Relaxed structures: Im-3m W(100) on Cm B4C(010)

8 cells of W(100) on 2 of B4C(010), with [011] along [100]; the film is strained by +1.2% and −4.3% in the plane and +1.4% along its normal. The learned potential PET-MAD placed the film on the substrate, for up to three pairs of terminations. DFT then relaxed up to 6 Å on each side of the interface, with the rest of the substrate held and the rest of the film rigid, and the same atoms of each slab alone.

The strained slab of Im-3m W(100) alone (W64), relaxed in r2SCAN+rVV10:
64
Lattice="-4.2107 7.6664 0 -5.8719 -7.6664 0 0 0 25.6" pbc="T T F"
W -6.381 -5.841 7.307
W -5.951 -3.069 7.307
W -8.486 -2.007 7.307
W -1.963 -1.152 7.307
W -4.498 -0.09 7.307
W -8.057 0.765 7.307
W -4.068 2.682 7.307
W -6.603 3.743 7.307
W -4.617 -4.911 8.827
W -7.716 -3.998 8.827
W -3.727 -2.082 8.827
W -6.722 -1.077 8.827
W -9.821 -0.165 8.827
W -2.734 0.839 8.827
W -5.832 1.752 8.827
W -4.839 4.673 8.827
W -6.623 -5.891 10.437
W -5.71 -3.017 10.437
W -8.729 -2.058 10.437
W -1.721 -1.101 10.437
W -4.74 -0.142 10.437
W -7.815 0.816 10.437
W -3.826 2.733 10.437
W -6.846 3.692 10.437
W -4.643 -4.933 12.024
W -7.691 -3.975 12.024
W -3.702 -2.058 12.024
W -6.748 -1.1 12.024
W -9.796 -0.142 12.024
W -2.76 0.816 12.024
W -5.807 1.775 12.024
W -4.865 4.65 12.024
W -6.638 -5.892 13.633
W -5.696 -3.017 13.633
W -8.743 -2.058 13.633
W -1.707 -1.1 13.633
W -4.754 -0.142 13.633
W -7.801 0.817 13.633
W -3.813 2.733 13.633
W -6.86 3.691 13.633
W -4.643 -4.933 15.203
W -7.69 -3.975 15.203
W -3.702 -2.058 15.203
W -6.749 -1.1 15.203
W -9.796 -0.142 15.203
W -2.76 0.817 15.203
W -5.807 1.775 15.203
W -4.865 4.65 15.203
W -6.636 -5.891 16.858
W -5.695 -3.016 16.858
W -8.742 -2.057 16.858
W -1.706 -1.099 16.858
W -4.753 -0.141 16.858
W -7.8 0.818 16.858
W -3.811 2.734 16.858
W -6.858 3.692 16.858
W -4.637 -4.931 18.302
W -7.684 -3.973 18.302
W -3.695 -2.056 18.302
W -6.742 -1.098 18.302
W -9.789 -0.14 18.302
W -2.754 0.819 18.302
W -5.801 1.777 18.302
W -4.859 4.652 18.302

The interface (B144C36W64), relaxed in r2SCAN+rVV10:
244
Lattice="-4.2107 7.6664 0 -5.8719 -7.6664 0 0 0 43.2" pbc="T T F"
B -8.148 0.156 7.162
B -3.107 0.155 7.162
B -8.437 1.666 7.411
B -3.396 1.666 7.411
B -9.61 0.518 7.791
B -4.569 0.518 7.791
B -7.966 -1.323 7.904
B -2.925 -1.323 7.904
B -7.037 1.213 8.255
B -1.996 1.214 8.255
C -5.767 0.466 8.648
C -0.726 0.466 8.648
C -7.85 2.494 8.556
C -2.809 2.494 8.556
B -2.971 -3.769 8.711
C -3.822 -2.376 8.708
B -6.437 -1.01 8.701
B -1.396 -1.01 8.701
B -2.14 3.897 8.711
C -2.992 5.29 8.708
B -5.477 -2.452 8.821
B -4.647 5.214 8.821
B -6.482 -3.641 9.585
B -5.651 4.025 9.585
B -7.948 -1.131 9.656
B -2.907 -1.131 9.656
B -5.859 -6.654 10.005
B -5.028 1.012 10.005
B -8.519 1.953 9.995
B -3.478 1.953 9.995
B -7.951 -2.816 10.164
B -2.909 -2.816 10.164
B -6.482 -1.926 10.172
B -5.651 5.741 10.172
B -5.857 -4.936 10.527
B -8.549 0.205 10.543
B -3.508 0.205 10.543
B -5.026 2.73 10.527
B -4.303 -4.74 11.448
B -7.539 1.423 11.432
B -2.498 1.423 11.432
C -5.902 1.493 11.432
C -0.86 1.493 11.432
B -3.472 2.927 11.448
B -5.878 -7.653 11.452
C -3.639 -3.299 11.491
B -4.714 -2.356 11.492
C -5.764 -1.384 11.481
B -5.047 0.014 11.452
C -2.809 4.367 11.491
B -3.884 5.31 11.492
C -4.933 6.282 11.481
B -5.842 -4.933 12.351
B -8.553 0.189 12.359
B -3.511 0.189 12.359
B -5.011 2.734 12.351
B -7.939 -2.817 12.81
B -2.897 -2.817 12.81
B -6.441 -1.911 12.823
B -5.611 5.756 12.823
B -5.833 -6.65 12.887
B -5.003 1.016 12.887
B -8.547 1.923 12.873
B -3.506 1.923 12.873
B -6.447 -3.645 13.337
B -7.947 -1.1 13.346
B -2.906 -1.1 13.346
B -5.617 4.022 13.337
B -2.936 -3.835 14.246
B -5.445 -2.415 14.246
C -3.792 -2.328 14.246
B -6.409 -0.895 14.246
B -1.368 -0.895 14.246
C -5.735 0.557 14.246
C -0.693 0.557 14.246
B -6.824 1.486 14.246
B -1.782 1.486 14.246
C -7.887 2.435 14.246
C -2.846 2.435 14.246
B -2.106 3.832 14.246
B -4.614 5.252 14.246
C -2.962 5.339 14.246
B -7.947 -1.1 15.146
B -2.906 -1.1 15.146
B -6.447 -3.645 15.155
B -5.617 4.022 15.155
B -5.833 -6.65 15.605
B -5.003 1.016 15.605
B -8.547 1.923 15.619
B -3.506 1.923 15.619
B -7.939 -2.817 15.682
B -2.897 -2.817 15.682
B -6.441 -1.911 15.669
B -5.611 5.756 15.669
B -5.842 -4.933 16.142
B -8.553 0.189 16.133
B -3.511 0.189 16.133
B -5.011 2.734 16.142
B -4.304 -4.728 17.042
C -3.629 -3.277 17.042
B -4.718 -2.347 17.042
C -5.782 -1.398 17.042
B -5.042 -0.002 17.042
B 0 -0.002 17.042
B -7.55 1.418 17.042
B -2.509 1.418 17.042
C -5.897 1.506 17.042
C -0.856 1.506 17.042
B -3.473 2.938 17.042
C -2.799 4.39 17.042
B -3.888 5.319 17.042
C -4.951 6.268 17.042
B -5.842 -4.933 17.942
B -5.011 2.734 17.942
B -8.553 0.189 17.951
B -3.511 0.189 17.951
B -7.939 -2.817 18.401
B -2.897 -2.817 18.401
B -6.441 -1.911 18.415
B -5.611 5.756 18.415
B -5.833 -6.65 18.478
B -5.003 1.016 18.478
B -8.547 1.923 18.465
B -3.506 1.923 18.465
B -6.447 -3.645 18.929
B -7.947 -1.1 18.938
B -2.906 -1.1 18.938
B -5.617 4.022 18.929
B -7.973 -3.839 19.823
B -5.433 -2.418 19.842
B -6.411 -0.902 19.848
B -1.375 -0.899 19.843
C -5.731 0.537 19.801
B -6.805 1.482 19.832
C -2.814 2.425 19.81
B -4.619 5.251 19.843
C -2.967 5.345 19.84
B -2.941 -3.833 19.851
C -3.793 -2.332 19.86
C -0.656 0.539 19.85
B -1.744 1.476 19.85
C -7.878 2.417 19.853
B -6.435 -3.644 20.713
B -5.623 4.028 20.725
B -7.938 -1.097 20.772
B -2.906 -1.11 20.777
B -4.982 1.019 21.11
B -5.795 -6.663 21.206
B -7.971 -2.83 21.242
B -3.492 1.921 21.155
B -2.885 -2.831 21.326
B -6.401 -1.943 21.272
B -8.508 1.916 21.26
B -5.613 5.745 21.268
B -5.031 2.726 21.626
B -5.817 -4.919 21.668
B -3.519 0.218 21.747
B -8.514 0.171 21.9
B -2.495 1.447 22.538
C -5.878 1.492 22.474
C -0.894 1.514 22.511
C -4.866 6.296 22.5
B -4.34 -4.668 22.634
C -5.699 -1.335 22.629
B -5.048 0.074 22.565
B -3.538 2.89 22.595
C -2.823 4.302 22.601
C -3.649 -3.233 22.686
B -0.065 0.071 22.705
B -7.507 1.473 22.732
B -3.639 5.612 23.007
B -4.499 -2.177 23.302
B -7.057 -1.142 23.305
B -6.054 -4.873 23.363
B -5.09 2.725 23.359
B -7.427 -3.52 23.458
B -4.76 6.448 24.133
W -3.91 1.087 24.262
B -5.948 3.811 24.326
B -7.499 -2.198 24.549
W -8.509 -0.191 24.473
W -1.156 0.97 24.648
W -7.992 2.688 24.755
W -2.631 -1.965 24.886
B -5.719 2.271 24.942
W -3.693 4.473 24.947
W -5.549 -1.134 24.983
W -6.514 -3.99 25.275
W -6.544 0.888 26.448
W -4.709 6.53 26.491
W -5.377 -5.99 26.636
W -4.488 -2.999 26.634
W -3.489 -0.13 26.581
W -2.612 2.662 26.642
W -5.72 3.713 26.612
W -7.568 -2.001 26.707
W -2.49 -2.044 28.191
W -5.529 -1.089 28.2
W -8.572 -0.141 28.214
W -1.518 0.807 28.207
W -4.596 1.766 28.213
W -7.654 2.725 28.193
W -3.674 4.64 28.193
W -6.494 -3.982 28.261
W -5.416 -5.899 29.808
W -4.482 -3.017 29.795
W -7.532 -2.052 29.805
W -3.538 -0.141 29.793
W -6.588 0.818 29.784
W -2.602 2.734 29.808
W -5.657 3.693 29.789
W -4.706 6.56 29.787
W -6.48 -3.977 31.402
W -2.491 -2.061 31.402
W -5.538 -1.102 31.402
W -8.585 -0.144 31.402
W -1.549 0.814 31.402
W -4.596 1.773 31.402
W -7.643 2.731 31.402
W -3.655 4.648 31.402
W -5.427 -5.894 32.972
W -4.485 -3.019 32.972
W -7.532 -2.06 32.972
W -3.544 -0.144 32.972
W -6.591 0.815 32.972
W -2.602 2.731 32.972
W -5.649 3.69 32.972
W -4.707 6.564 32.972
W -6.478 -3.976 34.627
W -2.49 -2.059 34.627
W -5.537 -1.101 34.627
W -8.584 -0.143 34.627
W -1.548 0.815 34.627
W -4.595 1.774 34.627
W -7.642 2.732 34.627
W -3.653 4.649 34.627
W -5.421 -5.892 36.071
W -4.479 -3.017 36.071
W -7.526 -2.058 36.071
W -3.538 -0.142 36.071
W -6.584 0.816 36.071
W -2.596 2.733 36.071
W -5.643 3.691 36.071
W -4.701 6.566 36.071
